Relaxed structures from a DFT study of an O vacancy holding one H in amorphous In-Ga-Zn oxide (In:Ga:Zn = 5:1:3)

They can include metastable forms and reference structures, such as a clean host or a free molecule. Learned potentials proposed many of the starting structures, and made any amorphous part.

A periodic cell (Ga8HIn40O95Zn24, charge +1), relaxed in r2SCAN:
168
Lattice="12.9703 0 0 0 12.9703 0 0 0 12.9703" pbc="T T T"
O 11.666 9.63 0.048
Ga 4.879 8.303 0.058
In 3.679 5.023 0.182
O 7.71 1.003 0.275
O 3.393 2.864 0.326
O 10.871 3.476 0.255
O 3.546 9.518 0.311
O 12.757 12.118 0.519
O 5.399 12.072 0.723
In 6.199 2.889 0.816
O 9.027 11.214 0.839
In 9.217 2.289 0.914
Zn 0.893 0.595 1.046
O 0.956 7.818 0.979
O 9.636 8.041 1.231
O 5.608 4.974 1.261
In 10.879 12.192 1.29
In 7.338 12.273 1.447
O 0.763 2.556 1.549
In 7.308 6.313 1.561
O 5.846 7.878 1.6
O 12.288 5.673 1.729
Zn 12.146 3.691 1.821
O 9.267 5.485 1.832
In 12.742 9.472 1.848
O 10.504 1.083 1.954
Zn 3.029 9.35 2.18
O 2.472 0.377 2.348
O 7.797 3.008 2.337
O 3.033 4.935 2.256
O 1.482 10.455 2.295
O 5.107 1.877 2.368
In 2.849 2.64 2.373
In 9.166 9.724 2.354
In 4.366 12.492 2.442
In 1.219 6.367 2.604
In 10.638 6.866 2.805
O 11.033 10.677 2.788
O 7.275 10.489 2.891
O 2.942 7.566 3.07
In 4.74 5.942 3.191
Zn 5.804 9.21 3.211
O 7.899 0.212 3.25
O 12.402 7.942 3.338
O 4.24 10.488 3.371
O 11.098 3.41 3.506
O 12.613 0.018 3.643
In 8.986 4.337 3.608
O 6.992 5.739 3.623
Zn 11.332 1.504 3.716
In 1.374 11.889 3.706
In 6.755 1.858 3.817
O 9.187 8.246 3.807
O 0.876 4.877 4.073
O 5.25 12.879 4.323
O 2.801 2.669 4.466
O 5.291 7.752 4.463
Zn 12.018 4.707 4.672
O 10.258 5.766 4.651
In 7.692 11.742 4.689
O 0.12 10.357 4.882
In 11.487 11.721 4.912
O 8.262 3.037 4.994
Ga 2.262 4.314 5.13
O 3.754 5.461 5.147
In 3.21 7.699 5.13
Ga 12.751 8.577 5.093
Zn 6.98 6.956 5.174
O 2.626 12.359 5.315
O 9.593 10.816 5.445
O 10.766 0.79 5.51
In 3.956 1.235 5.451
Ga 9.489 8.942 5.454
In 4.534 11.156 5.501
O 1.136 7.461 5.592
O 5.786 2.276 5.682
O 6.496 10.368 5.654
H 3.376 9.682 6.046
O 11.126 8.311 6.064
Zn 9.325 1.919 6.21
O 8.134 0.064 6.335
Zn 6.986 3.811 6.3
O 8.084 8.103 6.401
O 12.268 5.276 6.537
O 6.53 5.629 6.67
In 10.554 6.402 6.817
O 12.583 12.134 6.934
O 1.763 4.269 6.962
O 5.086 12.567 7.072
In 1.536 12.772 7.111
O 3.301 7.247 7.179
Ga 7.033 9.504 7.224
In 6.599 1.028 7.313
O 2.998 1.278 7.301
Zn 11.584 0.941 7.376
In 4.52 5.625 7.385
Zn 9.233 11.864 7.38
O 7.926 2.61 7.563
In 1.229 6.411 7.557
O 10.734 2.729 7.745
In 12.62 3.675 7.864
O 4.598 3.691 8.048
In 3.184 9.21 8.035
O 5.427 9.396 8.034
O 0.421 1.69 8.112
O 9.279 5.382 8.053
O 8.494 10.277 8.111
Zn 2.759 3.018 8.174
O 1.147 8.454 8.227
O 2.701 11.437 8.363
In 7.395 6.131 8.589
O 10.518 12.64 8.595
Zn 12.17 11.447 8.673
In 4.104 0.094 8.876
O 11.051 7.521 8.871
In 9.113 3.385 9.099
O 12.844 5.361 9.117
O 5.373 6.664 9.145
O 5.927 1.166 9.319
In 9.645 9.017 9.304
O 2.551 5.5 9.4
O 7.829 7.919 9.514
O 7.224 4.324 9.774
Zn 5.451 8.616 9.793
O 11.527 10.046 9.805
O 3.089 1.816 9.905
In 5.348 3.193 9.904
Zn 11.06 5.936 9.93
In 12.914 8.443 9.859
O 3.524 9.182 10.079
O 0.554 12.14 10.057
In 0.815 1.319 10.232
Ga 10.313 0.429 10.29
O 8.861 1.54 10.269
Zn 3.997 6.237 10.443
In 2.403 10.935 10.479
O 10.233 4.376 10.639
Ga 1.166 5.23 10.599
O 11.744 1.442 10.671
O 0.525 3.413 10.872
O 4.012 12.222 10.979
In 7.16 0.796 11.174
O 0.658 7.009 11.153
O 7.135 11.722 11.298
Zn 11.586 3.163 11.42
O 4.897 4.671 11.356
O 9.265 9.175 11.439
O 0.997 9.73 11.366
Zn 7.627 8.086 11.461
Zn 6.823 4.951 11.612
O 10.422 12.123 11.617
O 5.959 9.072 11.706
In 12.363 11.156 11.662
O 5.586 2.034 11.838
Zn 8.826 11.048 11.834
In 3.652 1.211 11.94
O 10.979 6.673 12.011
Zn 5.408 11.064 11.966
O 1.614 1.024 12.2
O 3.77 7 12.278
O 7.796 6.441 12.428
Zn 2.071 8.321 12.367
O 1.614 5.066 12.522
In 9.613 5.135 12.645
Ga 10.452 8.349 12.602
Zn 1.349 3.111 12.713
O 7.957 3.712 12.68
Zn 12.906 6.418 12.927

A periodic cell (Ga8HIn40O95Zn24, charge +1), relaxed in HSE06:
168
Lattice="12.9703 0 0 0 12.9703 0 0 0 12.9703" pbc="T T T"
O 11.716 9.606 0.043
In 3.715 5.004 0.129
Ga 4.857 8.275 0.062
O 7.69 0.992 0.27
O 3.394 2.859 0.309
O 10.88 3.467 0.259
O 3.529 9.485 0.33
O 12.725 12.188 0.49
In 6.248 2.804 0.777
O 5.444 12.013 0.775
In 9.235 2.252 0.86
O 9.104 11.253 0.89
Zn 0.951 0.6 1.007
O 5.703 4.852 0.967
O 0.96 7.797 0.985
O 9.718 8.043 1.25
O 0.811 2.568 1.545
In 10.972 12.188 1.481
In 7.376 12.258 1.457
In 7.237 6.196 1.573
O 5.74 7.777 1.638
O 12.293 5.665 1.737
Zn 12.184 3.685 1.802
O 9.23 5.475 1.87
In 12.73 9.405 1.868
O 10.448 1.075 1.998
O 3.125 5.004 2.216
Zn 3.008 9.38 2.193
O 5.129 1.869 2.342
O 7.846 2.987 2.323
O 1.43 10.45 2.296
O 2.476 0.372 2.352
In 2.889 2.659 2.35
In 9.179 9.699 2.35
In 4.373 12.51 2.433
In 1.224 6.371 2.592
In 10.621 6.854 2.82
O 11.053 10.582 2.82
O 7.306 10.464 2.898
O 2.879 7.61 3.139
In 4.652 6.109 3.223
Zn 5.788 9.237 3.219
O 7.843 0.197 3.272
O 12.409 7.897 3.365
O 4.226 10.518 3.366
O 11.187 3.378 3.515
In 9.157 4.206 3.567
O 6.747 5.774 3.583
O 12.537 12.891 3.584
Zn 11.323 1.47 3.744
In 1.355 11.883 3.694
In 6.762 1.885 3.796
O 9.181 8.227 3.804
O 0.917 4.897 4.051
O 5.188 12.909 4.318
O 2.842 2.723 4.43
O 5.223 7.865 4.536
O 10.277 5.724 4.624
Zn 12.07 4.732 4.668
In 7.726 11.733 4.7
O 0.112 10.325 4.916
O 8.296 3.039 4.979
In 11.508 11.689 4.993
Ga 2.276 4.346 5.139
Ga 12.728 8.548 5.118
O 3.724 5.528 5.177
Zn 6.896 6.967 5.168
In 3.151 7.761 5.193
O 2.586 12.369 5.292
In 3.948 1.267 5.421
O 9.598 10.798 5.444
O 10.78 0.767 5.527
Ga 9.463 8.92 5.451
In 4.521 11.193 5.483
O 5.8 2.284 5.651
O 1.108 7.458 5.675
O 6.481 10.434 5.669
O 11.089 8.271 6.062
H 3.356 9.737 6.08
Zn 9.329 1.919 6.241
O 8.137 0.062 6.349
Zn 7.017 3.828 6.272
O 8.026 8.13 6.369
O 12.246 5.243 6.538
O 6.534 5.636 6.669
In 10.563 6.373 6.836
O 12.612 12.133 6.949
O 1.755 4.28 6.955
O 5.07 12.59 7.062
In 1.553 12.771 7.101
O 3.319 7.283 7.215
Ga 7.016 9.527 7.213
In 6.587 1.037 7.277
O 2.988 1.291 7.25
Zn 11.599 0.948 7.384
In 4.536 5.656 7.354
Zn 9.21 11.851 7.409
O 7.9 2.622 7.568
In 1.272 6.417 7.628
O 10.716 2.731 7.745
In 12.603 3.677 7.865
O 4.579 3.732 8.039
O 9.237 5.375 8.006
O 0.414 1.713 8.106
Zn 2.76 3.018 8.15
In 3.206 9.234 8.074
O 5.435 9.431 8.058
O 8.498 10.247 8.115
O 1.181 8.462 8.279
O 2.695 11.47 8.379
In 7.391 6.138 8.603
O 10.524 12.647 8.565
Zn 12.171 11.462 8.7
In 4.098 0.107 8.858
O 11.035 7.514 8.882
In 9.104 3.401 9.098
O 12.837 5.347 9.111
O 5.38 6.687 9.12
O 5.917 1.177 9.284
In 9.64 9.004 9.329
O 2.506 5.549 9.386
O 7.841 7.9 9.552
In 5.425 3.213 9.837
O 7.244 4.353 9.805
Zn 5.475 8.634 9.81
O 11.523 10.031 9.799
O 3.037 1.78 9.853
In 12.917 8.468 9.868
Zn 11.097 5.957 9.983
O 3.554 9.248 10.101
O 0.541 12.149 10.08
In 0.793 1.324 10.224
O 8.842 1.528 10.239
Ga 10.306 0.436 10.256
Zn 3.999 6.229 10.399
In 2.399 10.971 10.491
O 11.726 1.463 10.628
O 10.231 4.385 10.628
Ga 1.155 5.235 10.603
O 0.522 3.417 10.88
O 4.016 12.244 10.983
In 7.159 0.777 11.149
O 0.606 7.005 11.147
O 4.85 4.636 11.257
O 7.156 11.72 11.328
Zn 11.575 3.172 11.403
O 1.003 9.753 11.359
Zn 7.641 8.062 11.5
O 9.274 9.166 11.469
O 10.425 12.102 11.525
Zn 6.762 4.915 11.704
O 5.969 9.054 11.749
In 12.343 11.165 11.681
O 5.597 2.02 11.795
In 3.65 1.26 11.865
Zn 8.86 11.055 11.881
O 10.965 6.65 12.034
Zn 5.42 11.072 11.979
O 1.633 1.036 12.168
O 3.775 6.984 12.244
Zn 2.064 8.334 12.368
O 1.636 5.075 12.505
O 7.798 6.417 12.471
O 8.027 3.655 12.638
Ga 10.482 8.344 12.605
Zn 1.369 3.12 12.7
In 9.599 5.119 12.653
Zn 12.907 6.402 12.933

A periodic cell (Ga8HIn40O95Zn24, charge -1), relaxed in r2SCAN:
168
Lattice="12.9703 0 0 0 12.9703 0 0 0 12.9703" pbc="T T T"
Zn 12.931 6.37 0.027
In 3.666 5.026 0.222
O 3.491 9.519 0.191
O 7.724 1.03 0.253
O 10.856 3.512 0.256
O 3.398 2.85 0.363
O 12.755 12.14 0.512
O 5.483 12.113 0.706
In 6.169 2.876 0.819
In 9.201 2.323 0.907
O 9.166 11.313 0.866
Zn 0.891 0.632 0.993
O 0.999 7.782 1.029
O 9.68 8.053 1.219
O 5.563 4.954 1.316
In 7.414 12.303 1.442
O 5.941 7.949 1.452
O 0.75 2.561 1.567
In 7.247 6.273 1.56
In 11.018 12.252 1.56
Zn 12.133 3.707 1.842
O 9.246 5.5 1.819
O 12.284 5.685 1.779
In 12.732 9.409 1.8
O 10.513 1.179 1.97
Zn 3.028 9.305 2.084
O 2.486 0.349 2.266
O 7.769 3.017 2.332
O 2.997 4.894 2.305
In 9.193 9.741 2.316
O 1.465 10.389 2.272
O 5.108 1.824 2.379
In 2.851 2.612 2.41
In 4.413 12.479 2.425
In 1.22 6.412 2.742
In 10.613 6.872 2.816
O 7.324 10.523 2.845
O 11.084 10.568 2.802
O 3.001 7.552 3.103
Zn 5.879 9.173 3.057
O 4.334 10.434 3.106
O 7.977 0.248 3.244
In 4.656 5.921 3.307
O 12.388 7.941 3.348
O 11.089 3.475 3.54
O 12.485 12.937 3.486
In 8.938 4.373 3.626
O 7.075 5.691 3.637
In 1.325 11.916 3.569
Zn 11.297 1.575 3.747
In 6.754 1.844 3.819
O 9.169 8.279 3.795
O 0.863 4.843 4.111
O 5.399 7.713 4.347
O 5.352 12.729 4.31
O 2.773 2.53 4.504
Zn 12.001 4.772 4.721
O 10.231 5.803 4.679
In 7.631 11.791 4.673
O 0.119 10.438 4.884
O 8.266 3.01 4.99
In 11.515 11.793 5.027
Ga 2.286 4.231 5.111
In 3.298 8.231 5.114
Ga 12.76 8.641 5.077
O 2.707 12.242 5.088
O 3.842 5.246 5.161
Zn 7.022 6.943 5.167
Ga 9.493 9.002 5.426
In 4.546 10.863 5.37
O 9.615 10.873 5.446
O 10.848 0.853 5.534
In 3.95 1.048 5.524
O 1.198 7.563 5.472
O 6.614 10.312 5.639
O 5.748 2.22 5.661
O 11.135 8.386 6.047
Zn 9.345 1.931 6.248
O 8.156 0.095 6.322
Zn 6.946 3.781 6.26
O 8.167 8.069 6.426
O 12.241 5.433 6.576
O 6.499 5.596 6.648
In 10.475 6.512 6.848
H 1.814 10.147 6.847
O 1.712 4.303 6.904
O 3.315 7.254 7.048
In 1.739 11.988 6.968
O 12.661 12.254 6.965
O 5.053 12.583 7.005
Ga 7.057 9.476 7.233
O 2.762 0.937 7.286
In 6.589 1.002 7.311
In 4.436 5.542 7.295
Zn 11.775 1.051 7.384
In 1.258 6.417 7.409
Zn 9.255 11.878 7.353
O 7.883 2.61 7.548
O 10.696 2.747 7.717
In 12.496 3.837 7.929
Zn 2.505 2.771 7.98
O 4.361 3.587 7.991
O 5.431 9.36 8.001
O 9.236 5.385 8.056
In 3.111 9.151 8.052
O 8.486 10.311 8.117
O 0.477 2.033 8.23
O 1.088 8.299 8.271
O 10.553 12.714 8.509
In 7.329 6.107 8.574
O 2.935 11.338 8.647
Zn 12.186 11.528 8.706
In 4.083 0.094 8.876
O 10.949 7.537 8.876
In 9.042 3.393 9.089
O 5.315 6.596 9.084
O 12.734 5.423 9.229
O 5.907 1.154 9.315
In 9.607 9.064 9.325
O 2.475 5.573 9.395
O 7.78 7.916 9.504
O 7.113 4.277 9.731
Zn 5.451 8.558 9.739
O 11.533 10.048 9.757
O 3.146 1.796 9.933
In 5.14 3.172 9.861
In 12.864 8.405 9.874
Zn 10.957 5.96 9.963
O 3.502 8.966 10.097
O 0.571 12.166 10.066
Ga 10.312 0.461 10.216
In 0.812 1.341 10.227
O 8.842 1.545 10.227
Zn 3.937 6.268 10.419
O 11.723 1.49 10.629
O 10.148 4.365 10.644
Ga 1.128 5.257 10.606
In 2.557 10.813 10.664
O 0.508 3.443 10.946
O 4.065 12.204 11.107
In 7.145 0.831 11.155
O 0.632 7.033 11.235
O 4.824 4.661 11.345
O 7.22 11.754 11.284
Zn 11.562 3.198 11.409
O 0.99 9.727 11.359
Zn 7.608 8.077 11.464
O 9.241 9.182 11.459
O 10.456 12.109 11.464
Zn 6.763 4.907 11.562
O 5.961 9.111 11.644
In 12.373 11.188 11.645
O 5.571 2.047 11.843
Zn 8.901 11.093 11.874
In 3.659 1.18 11.98
O 10.947 6.655 11.996
Zn 5.52 11.098 11.974
O 1.608 1.059 12.186
O 3.784 6.977 12.295
Zn 2.037 8.231 12.328
O 7.738 6.414 12.402
O 1.622 5.09 12.55
In 9.561 5.147 12.643
Ga 10.463 8.342 12.575
Zn 1.353 3.136 12.737
O 7.912 3.723 12.68
Ga 4.87 8.336 12.947
O 11.713 9.593 12.948

A periodic cell (Ga8HIn40O95Zn24, charge -1), relaxed in HSE06:
168
Lattice="12.9703 0 0 0 12.9703 0 0 0 12.9703" pbc="T T T"
Zn 12.939 6.371 0.031
In 3.675 5.021 0.211
O 3.483 9.477 0.203
O 7.741 1.022 0.26
O 10.833 3.499 0.27
O 3.394 2.852 0.358
O 12.733 12.177 0.484
O 5.521 12.073 0.741
In 6.181 2.872 0.821
In 9.2 2.312 0.927
O 9.178 11.318 0.878
Zn 0.923 0.629 0.966
O 1.001 7.776 1.034
O 9.726 8.064 1.23
O 5.561 4.937 1.303
O 5.943 7.931 1.437
In 7.437 12.303 1.456
O 0.761 2.561 1.562
In 7.228 6.247 1.56
In 11.04 12.242 1.582
Zn 12.133 3.705 1.846
O 9.236 5.512 1.827
O 12.291 5.683 1.785
In 12.724 9.382 1.805
O 10.47 1.14 1.999
Zn 3.006 9.307 2.087
O 2.488 0.334 2.264
O 7.778 3.017 2.337
O 3.009 4.907 2.29
In 9.212 9.736 2.316
O 1.435 10.388 2.281
O 5.119 1.832 2.364
In 2.857 2.611 2.394
In 4.409 12.474 2.409
In 1.219 6.408 2.736
In 10.615 6.871 2.823
O 11.101 10.543 2.771
O 7.359 10.513 2.863
Zn 5.88 9.175 3.025
O 2.975 7.553 3.127
O 4.335 10.432 3.082
O 7.918 0.244 3.269
In 4.632 5.936 3.308
O 12.394 7.927 3.357
O 11.097 3.462 3.542
O 12.472 12.911 3.507
In 8.942 4.382 3.626
O 7.073 5.686 3.628
In 1.311 11.908 3.573
Zn 11.281 1.561 3.755
In 6.745 1.864 3.812
O 9.199 8.283 3.793
O 0.88 4.859 4.112
O 5.386 7.71 4.322
O 5.278 12.731 4.302
O 2.79 2.539 4.477
Zn 12.013 4.766 4.716
O 10.244 5.794 4.669
In 7.655 11.781 4.687
O 0.097 10.428 4.906
O 8.272 3.019 4.983
Ga 2.3 4.231 5.101
In 3.288 8.246 5.116
Ga 12.752 8.631 5.085
In 11.531 11.801 5.076
O 2.668 12.242 5.096
O 3.858 5.236 5.153
Zn 7.003 6.943 5.155
In 4.523 10.864 5.322
Ga 9.495 8.993 5.429
O 9.63 10.867 5.443
In 3.945 1.047 5.509
O 1.197 7.576 5.5
O 10.852 0.85 5.552
O 5.752 2.216 5.646
O 6.586 10.365 5.654
O 11.125 8.357 6.053
O 8.151 0.086 6.337
Zn 9.341 1.935 6.252
Zn 6.952 3.781 6.256
O 8.13 8.102 6.395
O 12.247 5.407 6.584
O 6.504 5.599 6.65
O 1.728 4.314 6.89
In 10.502 6.49 6.863
H 1.82 10.154 6.89
O 3.328 7.258 7.038
In 1.747 12.018 6.975
O 12.678 12.257 6.983
O 5.045 12.628 7.007
Ga 7.044 9.493 7.221
O 2.76 0.974 7.26
In 6.587 1.011 7.3
In 4.455 5.559 7.275
Zn 11.773 1.057 7.399
In 1.284 6.408 7.4
Zn 9.239 11.87 7.378
O 7.88 2.608 7.549
O 10.693 2.756 7.734
In 12.486 3.837 7.948
Zn 2.52 2.8 7.986
O 4.379 3.625 7.997
O 9.22 5.383 8.022
In 3.11 9.162 8.04
O 5.431 9.359 8
O 8.492 10.287 8.119
O 0.471 2.049 8.252
O 1.107 8.264 8.281
O 10.552 12.717 8.508
In 7.331 6.109 8.57
O 2.929 11.399 8.645
Zn 12.18 11.535 8.726
In 4.081 0.134 8.856
O 10.945 7.524 8.882
In 9.039 3.398 9.085
O 5.321 6.597 9.082
O 12.715 5.402 9.246
O 5.913 1.168 9.312
In 9.61 9.045 9.33
O 2.454 5.558 9.396
O 7.808 7.886 9.515
O 7.123 4.287 9.725
Zn 5.43 8.562 9.737
O 11.538 10.024 9.742
In 5.171 3.174 9.842
O 3.165 1.817 9.914
In 12.878 8.41 9.863
Zn 10.967 5.967 10.003
O 3.496 9.023 10.071
O 0.553 12.183 10.083
Ga 10.303 0.459 10.214
In 0.78 1.353 10.24
O 8.834 1.542 10.22
Zn 3.945 6.212 10.401
O 11.702 1.495 10.634
Ga 1.114 5.259 10.61
In 2.547 10.85 10.636
O 10.12 4.372 10.651
O 0.483 3.447 10.97
O 4.051 12.217 11.128
In 7.152 0.834 11.164
O 0.612 7.038 11.23
O 4.835 4.629 11.337
O 1.001 9.746 11.331
O 7.226 11.769 11.29
Zn 11.532 3.202 11.411
O 10.459 12.081 11.423
Zn 7.61 8.069 11.466
O 9.248 9.173 11.462
Zn 6.773 4.894 11.566
O 5.957 9.104 11.641
In 12.372 11.178 11.648
In 3.661 1.213 11.941
O 5.583 2.033 11.855
Zn 8.905 11.09 11.885
O 10.934 6.641 12.017
Zn 5.524 11.113 11.972
O 1.625 1.074 12.161
O 3.803 6.956 12.269
Zn 2.033 8.242 12.319
O 7.739 6.405 12.416
O 1.637 5.098 12.535
Ga 10.475 8.34 12.575
Zn 1.359 3.148 12.739
O 7.911 3.717 12.697
In 9.551 5.14 12.662
Ga 4.869 8.317 12.935
O 11.745 9.572 12.934

A periodic cell (Ga8HIn40O95Zn24, charge +1), relaxed in r2SCAN:
168
Lattice="12.9703 0 0 0 12.9703 0 0 0 12.9703" pbc="T T T"
Ga 4.87 8.279 0.042
O 11.638 9.603 0.023
In 3.673 5.018 0.199
O 7.698 1.024 0.308
O 10.869 3.491 0.272
O 3.538 9.499 0.292
O 3.418 2.856 0.367
O 12.747 12.068 0.549
O 8.973 11.213 0.84
O 5.348 12.075 0.78
In 9.208 2.32 0.936
In 6.174 2.884 0.855
O 0.954 7.827 0.981
Zn 0.879 0.558 1.085
O 9.58 8.055 1.224
In 10.827 12.206 1.227
O 5.606 4.983 1.285
In 7.323 6.344 1.527
In 7.301 12.29 1.461
O 0.745 2.534 1.581
O 5.843 7.882 1.579
O 12.295 5.683 1.744
Zn 12.146 3.705 1.837
O 9.269 5.492 1.816
In 12.728 9.525 1.811
O 10.475 1.077 1.956
Zn 3.015 9.339 2.169
O 3.021 4.922 2.269
O 1.479 10.453 2.332
O 2.482 0.36 2.383
In 2.829 2.624 2.387
O 7.786 3.022 2.359
In 9.145 9.75 2.367
O 5.113 1.841 2.46
In 1.217 6.393 2.632
In 4.365 12.434 2.554
In 10.626 6.881 2.777
O 11.017 10.713 2.751
O 7.231 10.484 2.9
O 2.98 7.547 3.055
In 4.738 5.938 3.183
Zn 5.785 9.194 3.219
O 7.832 0.197 3.286
O 12.356 7.998 3.29
O 4.198 10.421 3.424
O 11.063 3.424 3.505
In 8.938 4.384 3.625
O 7.026 5.757 3.597
O 12.615 0.065 3.67
Zn 11.314 1.524 3.708
In 1.355 11.895 3.744
O 9.177 8.251 3.791
In 6.782 1.886 3.86
O 0.86 4.884 4.085
O 2.783 2.677 4.467
O 5.316 7.726 4.47
O 5.221 12.718 4.49
O 10.249 5.788 4.639
Zn 11.993 4.723 4.653
In 7.538 11.717 4.713
O 0.088 10.406 4.891
In 11.45 11.766 4.89
O 8.208 3.099 5.036
Ga 12.728 8.626 5.033
Ga 2.264 4.324 5.123
O 3.757 5.471 5.137
In 3.248 7.751 5.129
Zn 7.013 6.935 5.163
In 3.929 1.233 5.416
O 1.138 7.496 5.427
Ga 9.535 8.966 5.415
O 9.564 10.833 5.365
O 2.578 12.432 5.355
O 10.716 0.822 5.514
O 5.789 2.169 5.737
O 6.498 10.253 5.735
In 4.413 10.991 5.662
O 11.146 8.313 6.041
Zn 9.26 1.912 6.192
O 8.095 0.028 6.333
Zn 6.901 3.76 6.413
O 8.183 8.029 6.391
O 12.244 5.321 6.53
O 6.507 5.634 6.664
In 10.488 6.421 6.796
O 1.752 4.298 6.947
O 12.554 12.199 6.929
In 1.485 0.014 7.108
O 3.161 7.203 7.202
Ga 7.287 9.47 7.239
O 3.099 1.388 7.322
In 1.064 6.448 7.341
Zn 9.312 11.908 7.315
In 6.569 0.928 7.376
Zn 11.539 0.969 7.393
In 4.481 5.654 7.351
O 5.184 12.283 7.371
O 7.919 2.534 7.594
In 2.823 9.392 7.687
O 10.767 2.764 7.765
In 12.656 3.691 7.851
O 4.727 3.728 8.023
O 9.247 5.341 8.001
O 0.924 8.483 8.04
O 8.77 10.24 8.02
O 0.428 1.701 8.139
H 5.589 10.687 8.185
Zn 2.831 3.182 8.3
O 5.845 9.747 8.342
O 2.532 11.64 8.385
In 7.386 6.125 8.571
O 10.519 12.659 8.625
Zn 12.187 11.465 8.664
In 4.043 0.162 8.925
O 11.106 7.466 8.863
In 9.12 3.381 9.091
O 12.947 5.37 9.09
O 5.344 6.756 9.108
In 9.751 8.984 9.322
O 5.91 1.196 9.37
O 7.91 7.921 9.404
O 2.713 5.063 9.535
O 3.339 9.255 9.71
O 7.238 4.344 9.774
In 0.002 8.414 9.849
Zn 5.152 8.626 9.778
O 11.586 10.031 9.806
In 5.364 3.206 9.93
Zn 11.141 5.903 9.932
O 3.069 1.835 9.968
O 0.49 12.155 10.124
Ga 10.301 0.421 10.325
In 0.803 1.323 10.277
O 8.86 1.55 10.307
Zn 4.059 6.118 10.432
In 2.351 10.968 10.433
O 10.244 4.387 10.631
Ga 1.219 5.163 10.605
O 11.732 1.425 10.72
O 0.484 3.403 10.911
O 3.974 12.203 11.016
O 0.754 6.973 11.117
In 7.154 0.804 11.206
Zn 7.551 8.106 11.319
O 7.095 11.729 11.349
Zn 11.559 3.149 11.443
O 4.975 4.654 11.42
O 9.232 9.162 11.419
O 1.015 9.706 11.361
Zn 6.882 4.957 11.623
O 5.867 9.06 11.63
In 12.347 11.126 11.668
O 10.395 12.106 11.654
Zn 8.787 11.027 11.837
O 5.578 2.025 11.886
In 3.648 1.192 11.992
O 11.021 6.68 12.018
Zn 5.364 11.074 12.013
O 3.766 6.985 12.226
O 1.603 1.033 12.251
O 7.813 6.494 12.383
Zn 2.061 8.301 12.376
O 1.608 5.042 12.56
In 9.631 5.153 12.638
Ga 10.403 8.335 12.598
Zn 1.331 3.093 12.75
O 7.969 3.734 12.714
Zn 12.937 6.409 12.924
